Relaxed structures from a DFT study of SiClI2 adsorbed on Si-terminated tetragonal WSi2(112)

They can include metastable forms and reference structures, such as a clean host or a free molecule. Learned potentials proposed many of the starting structures, and made any amorphous part.

A slab (ClI2Si61W24), relaxed in rev-vdW-DF2 with the first 48 atoms held:
88
Lattice="12.8777 0 0 -3.2607 9.6582 0 0 0 25" pbc="T T F"
Si 3.079 3.092 6
Si 9.518 3.092 6
Si -0.154 6.311 6
Si 6.285 6.311 6
Si 3.051 9.531 6
Si 9.49 9.531 6
Si 5.51 2.3 6.67
Si 11.949 2.3 6.67
Si 2.276 5.519 6.67
Si 8.715 5.519 6.67
Si -0.957 8.739 6.67
Si 5.482 8.739 6.67
W 1.479 1.485 7.322
W 7.918 1.485 7.322
W 4.685 4.705 7.322
W 11.124 4.705 7.322
W 1.451 7.924 7.322
W 7.89 7.924 7.322
Si 3.887 0.671 7.973
Si 10.326 0.671 7.973
Si 0.654 3.89 7.973
Si 7.093 3.89 7.973
Si 3.86 7.109 7.973
Si 10.299 7.109 7.973
Si 3.085 3.098 8.643
Si 9.524 3.098 8.643
Si -0.148 6.317 8.643
Si 6.29 6.317 8.643
Si 3.057 9.537 8.643
Si 9.496 9.537 8.643
W 5.493 2.283 9.294
W 11.932 2.283 9.294
W 2.26 5.503 9.294
W 8.699 5.503 9.294
W -0.973 8.722 9.294
W 5.465 8.722 9.294
Si 1.462 1.468 9.946
Si 7.901 1.468 9.946
Si 4.668 4.688 9.946
Si 11.107 4.688 9.946
Si 1.435 7.907 9.946
Si 7.874 7.907 9.946
Si 3.893 0.676 10.616
Si 10.332 0.676 10.616
Si 0.66 3.896 10.616
Si 7.099 3.896 10.616
Si 3.866 7.115 10.616
Si 10.304 7.115 10.616
W 3.075 3.087 11.277
W 9.514 3.097 11.266
W -0.172 6.312 11.313
W 6.28 6.305 11.278
W 3.047 9.521 11.271
W 9.498 9.507 11.288
Si 5.505 2.304 11.873
Si 11.956 2.285 11.887
Si 2.271 5.504 11.893
Si 8.683 5.532 11.851
Si 5.477 8.73 11.874
Si -0.974 8.76 11.867
Si 7.888 1.43 12.736
Si 4.674 4.666 12.75
Si 11.121 4.657 12.725
Si 1.494 7.897 12.664
Si 1.485 1.456 12.768
Si 7.863 7.886 12.785
W 3.943 0.71 13.173
W 10.356 0.695 13.157
W 0.684 3.912 13.188
W 7.116 3.911 13.179
W 3.889 7.141 13.184
W 10.318 7.159 13.307
Si 3.088 3.02 13.902
Si 9.516 2.956 13.85
Si -0.149 6.198 13.922
Si 6.29 6.255 13.908
Si 3.068 9.474 13.9
Si 9.484 9.552 13.87
Si 9.028 5.206 14.329
Si -0.44 8.522 14.342
Si -0.743 2.229 14.428
Si 5.759 2.18 14.369
Si 2.579 5.362 14.403
Si 5.708 8.638 14.383
Si 10.071 7.402 15.767
Cl -1.065 8.302 16.808
I 9.878 5.024 17.002
I 8.247 8.524 17.081

A slab (ClI2Si61W24), relaxed in rev-vdW-DF2 with the first 48 atoms held:
88
Lattice="12.8777 0 0 -3.2607 9.6582 0 0 0 25" pbc="T T F"
Si 3.079 3.092 6
Si 9.518 3.092 6
Si -0.154 6.311 6
Si 6.285 6.311 6
Si 3.051 9.531 6
Si 9.49 9.531 6
Si 5.51 2.3 6.67
Si 11.949 2.3 6.67
Si 2.276 5.519 6.67
Si 8.715 5.519 6.67
Si -0.957 8.739 6.67
Si 5.482 8.739 6.67
W 1.479 1.485 7.322
W 7.918 1.485 7.322
W 4.685 4.705 7.322
W 11.124 4.705 7.322
W 1.451 7.924 7.322
W 7.89 7.924 7.322
Si 3.887 0.671 7.973
Si 10.326 0.671 7.973
Si 0.654 3.89 7.973
Si 7.093 3.89 7.973
Si 3.86 7.109 7.973
Si 10.299 7.109 7.973
Si 3.085 3.098 8.643
Si 9.524 3.098 8.643
Si -0.148 6.317 8.643
Si 6.29 6.317 8.643
Si 3.057 9.537 8.643
Si 9.496 9.537 8.643
W 5.493 2.283 9.294
W 11.932 2.283 9.294
W 2.26 5.503 9.294
W 8.699 5.503 9.294
W -0.973 8.722 9.294
W 5.465 8.722 9.294
Si 1.462 1.468 9.946
Si 7.901 1.468 9.946
Si 4.668 4.688 9.946
Si 11.107 4.688 9.946
Si 1.435 7.907 9.946
Si 7.874 7.907 9.946
Si 3.893 0.676 10.616
Si 10.332 0.676 10.616
Si 0.66 3.896 10.616
Si 7.099 3.896 10.616
Si 3.866 7.115 10.616
Si 10.304 7.115 10.616
W 3.086 3.086 11.264
W 9.515 3.089 11.274
W -0.16 6.314 11.27
W 6.284 6.309 11.272
W 3.048 9.528 11.272
W 9.491 9.53 11.277
Si 5.501 2.299 11.88
Si 11.945 2.3 11.866
Si 2.278 5.519 11.874
Si 8.71 5.517 11.876
Si -0.964 8.737 11.878
Si 5.471 8.737 11.877
Si 1.465 1.466 12.77
Si 7.901 1.453 12.764
Si 4.669 4.671 12.765
Si 11.115 4.67 12.771
Si 1.435 7.889 12.756
Si 7.877 7.891 12.758
W 3.911 0.699 13.178
W 10.349 0.698 13.17
W 0.685 3.917 13.15
W 7.125 3.921 13.182
W 3.887 7.139 13.185
W 10.329 7.143 13.185
Si 3.074 3.045 13.893
Si 9.537 3.034 13.893
Si -0.151 6.248 13.896
Si 6.289 6.263 13.889
Si 3.055 9.486 13.889
Si 9.478 9.494 13.891
Si -0.722 2.199 14.434
Si 5.703 2.212 14.382
Si 2.426 5.44 14.363
Si 8.934 5.417 14.371
Si -0.757 8.644 14.376
Si 5.705 8.646 14.369
Si -0.676 2.318 16.775
I 1.695 2.088 17.478
I 11.337 4.547 17.455
Cl 11.101 0.857 17.75

A slab (ClI2Si61W24), relaxed in rev-vdW-DF2 with the first 48 atoms held:
88
Lattice="12.8777 0 0 -3.2607 9.6582 0 0 0 25" pbc="T T F"
Si 3.079 3.092 6
Si 9.518 3.092 6
Si -0.154 6.311 6
Si 6.285 6.311 6
Si 3.051 9.531 6
Si 9.49 9.531 6
Si 5.51 2.3 6.67
Si 11.949 2.3 6.67
Si 2.276 5.519 6.67
Si 8.715 5.519 6.67
Si -0.957 8.739 6.67
Si 5.482 8.739 6.67
W 1.479 1.485 7.322
W 7.918 1.485 7.322
W 4.685 4.705 7.322
W 11.124 4.705 7.322
W 1.451 7.924 7.322
W 7.89 7.924 7.322
Si 3.887 0.671 7.973
Si 10.326 0.671 7.973
Si 0.654 3.89 7.973
Si 7.093 3.89 7.973
Si 3.86 7.109 7.973
Si 10.299 7.109 7.973
Si 3.085 3.098 8.643
Si 9.524 3.098 8.643
Si -0.148 6.317 8.643
Si 6.29 6.317 8.643
Si 3.057 9.537 8.643
Si 9.496 9.537 8.643
W 5.493 2.283 9.294
W 11.932 2.283 9.294
W 2.26 5.503 9.294
W 8.699 5.503 9.294
W -0.973 8.722 9.294
W 5.465 8.722 9.294
Si 1.462 1.468 9.946
Si 7.901 1.468 9.946
Si 4.668 4.688 9.946
Si 11.107 4.688 9.946
Si 1.435 7.907 9.946
Si 7.874 7.907 9.946
Si 3.893 0.676 10.616
Si 10.332 0.676 10.616
Si 0.66 3.896 10.616
Si 7.099 3.896 10.616
Si 3.866 7.115 10.616
Si 10.304 7.115 10.616
W 3.085 3.086 11.265
W 9.516 3.091 11.276
W -0.16 6.314 11.269
W 6.284 6.308 11.274
W 3.047 9.528 11.272
W 9.491 9.528 11.273
Si 5.501 2.299 11.88
Si 11.946 2.299 11.87
Si 2.277 5.52 11.873
Si 8.71 5.517 11.879
Si -0.964 8.736 11.877
Si 5.471 8.739 11.875
Si 1.463 1.465 12.764
Si 7.902 1.454 12.766
Si 4.67 4.671 12.761
Si 11.116 4.67 12.765
Si 1.435 7.89 12.761
Si 7.88 7.891 12.754
W 3.909 0.7 13.177
W 10.353 0.701 13.167
W 0.683 3.916 13.155
W 7.123 3.921 13.181
W 3.889 7.14 13.185
W 10.33 7.142 13.184
Si 3.071 3.041 13.896
Si 9.535 3.031 13.899
Si -0.148 6.252 13.89
Si 6.291 6.259 13.893
Si 3.055 9.487 13.89
Si 9.473 9.484 13.891
Si -0.698 2.178 14.447
Si 5.697 2.216 14.381
Si 2.442 5.43 14.359
Si 8.937 5.414 14.376
Si -0.764 8.65 14.376
Si 5.721 8.638 14.361
Si -0.576 1.975 16.787
I 1.78 2.378 17.466
I 8.422 9.352 17.551
Cl 11.099 3.367 17.749

A slab (ClI2Si61W24), relaxed in rev-vdW-DF2 with the first 48 atoms held:
88
Lattice="12.8777 0 0 -3.2607 9.6582 0 0 0 25" pbc="T T F"
Si 3.079 3.092 6
Si 9.518 3.092 6
Si -0.154 6.311 6
Si 6.285 6.311 6
Si 3.051 9.531 6
Si 9.49 9.531 6
Si 5.51 2.3 6.67
Si 11.949 2.3 6.67
Si 2.276 5.519 6.67
Si 8.715 5.519 6.67
Si -0.957 8.739 6.67
Si 5.482 8.739 6.67
W 1.479 1.485 7.322
W 7.918 1.485 7.322
W 4.685 4.705 7.322
W 11.124 4.705 7.322
W 1.451 7.924 7.322
W 7.89 7.924 7.322
Si 3.887 0.671 7.973
Si 10.326 0.671 7.973
Si 0.654 3.89 7.973
Si 7.093 3.89 7.973
Si 3.86 7.109 7.973
Si 10.299 7.109 7.973
Si 3.085 3.098 8.643
Si 9.524 3.098 8.643
Si -0.148 6.317 8.643
Si 6.29 6.317 8.643
Si 3.057 9.537 8.643
Si 9.496 9.537 8.643
W 5.493 2.283 9.294
W 11.932 2.283 9.294
W 2.26 5.503 9.294
W 8.699 5.503 9.294
W -0.973 8.722 9.294
W 5.465 8.722 9.294
Si 1.462 1.468 9.946
Si 7.901 1.468 9.946
Si 4.668 4.688 9.946
Si 11.107 4.688 9.946
Si 1.435 7.907 9.946
Si 7.874 7.907 9.946
Si 3.893 0.676 10.616
Si 10.332 0.676 10.616
Si 0.66 3.896 10.616
Si 7.099 3.896 10.616
Si 3.866 7.115 10.616
Si 10.304 7.115 10.616
W 3.08 3.09 11.274
W 9.513 3.09 11.273
W -0.157 6.309 11.271
W 6.29 6.306 11.265
W 3.046 9.533 11.27
W 9.49 9.528 11.273
Si 5.503 2.297 11.878
Si 11.938 2.299 11.875
Si 2.272 5.519 11.868
Si 8.706 5.52 11.879
Si -0.962 8.736 11.877
Si 5.484 8.739 11.874
Si 1.469 1.451 12.753
Si 7.901 1.451 12.758
Si 4.67 4.684 12.761
Si 11.109 4.673 12.759
Si 1.442 7.887 12.77
Si 7.876 7.891 12.766
W 3.919 0.703 13.185
W 10.355 0.702 13.185
W 0.68 3.92 13.168
W 7.115 3.919 13.181
W 3.889 7.135 13.157
W 10.331 7.141 13.181
Si 3.062 3.043 13.893
Si 9.522 3.042 13.89
Si -0.136 6.248 13.894
Si 6.283 6.264 13.888
Si 3.057 9.47 13.892
Si 9.498 9.479 13.893
Si -0.687 2.196 14.363
Si 5.705 2.208 14.377
Si 2.507 5.392 14.438
Si 8.93 5.418 14.378
Si -0.72 8.621 14.372
Si 5.641 8.656 14.362
Si 2.5 5.295 16.785
Cl 4.354 5.881 17.516
I 2.095 2.986 17.605
I 0.79 6.858 17.689
